Relaxed structures: Ga2HfZrP4F2

Hydrostatic pressure was applied to Ga2HfZrP4F2. The atoms and the lattice relaxed at each pressure.

Ga2HfZrP4F2 (Imm2), at 2 GPa, relaxed in PBEsol:
{"group": "Imm2", "cell": {"a": 3.776, "b": 14.852, "c": 6.55}, "sites": [["F", "4d", 0, 0.2494, 0.3335], ["Ga", "4d", 0, 0.2497, 0.667], ["Hf", "2b", 0, 0.5, 0.3338], ["P", "4d", 0, 0.0949, 0.6691], ["P", "4d", 0, 0.4044, 0.6638], ["Zr", "2a", 0, 0, 0.333]]}

Ga2HfZrP4F2 (Imm2), at 4 GPa, relaxed in PBEsol:
{"group": "Imm2", "cell": {"a": 3.743, "b": 14.824, "c": 6.481}, "sites": [["F", "4d", 0, 0.2495, 0.3333], ["Ga", "4d", 0, 0.2497, 0.6667], ["Hf", "2b", 0, 0.5, 0.3337], ["P", "4d", 0, 0.0955, 0.6693], ["P", "4d", 0, 0.4038, 0.6641], ["Zr", "2a", 0, 0, 0.3329]]}

Ga2HfZrP4F2 (Imm2), at 6 GPa, relaxed in PBEsol:
{"group": "Imm2", "cell": {"a": 3.778, "b": 14.792, "c": 6.304}, "sites": [["F", "4d", 0, 0.2497, 0.3277], ["Ga", "4d", 0, 0.2496, 0.6598], ["Hf", "2b", 0, 0.5, 0.3333], ["P", "4d", 0, 0.096, 0.6756], ["P", "4d", 0, 0.4031, 0.6709], ["Zr", "2a", 0, 0, 0.3321]]}

Ga2HfZrP4F2 (Imm2), at 8 GPa, relaxed in PBEsol (doubtful):
{"group": "Imm2", "cell": {"a": 4.583, "b": 14.429, "c": 4.615}, "sites": [["F", "4d", 0, 0.2505, 0.2489], ["Ga", "4d", 0, 0.25, 0.6804], ["Hf", "2b", 0, 0.5, 0.2453], ["P", "4d", 0, 0.0935, 0.7459], ["P", "4d", 0, 0.4065, 0.7464], ["Zr", "2a", 0, 0, 0.2448]]}
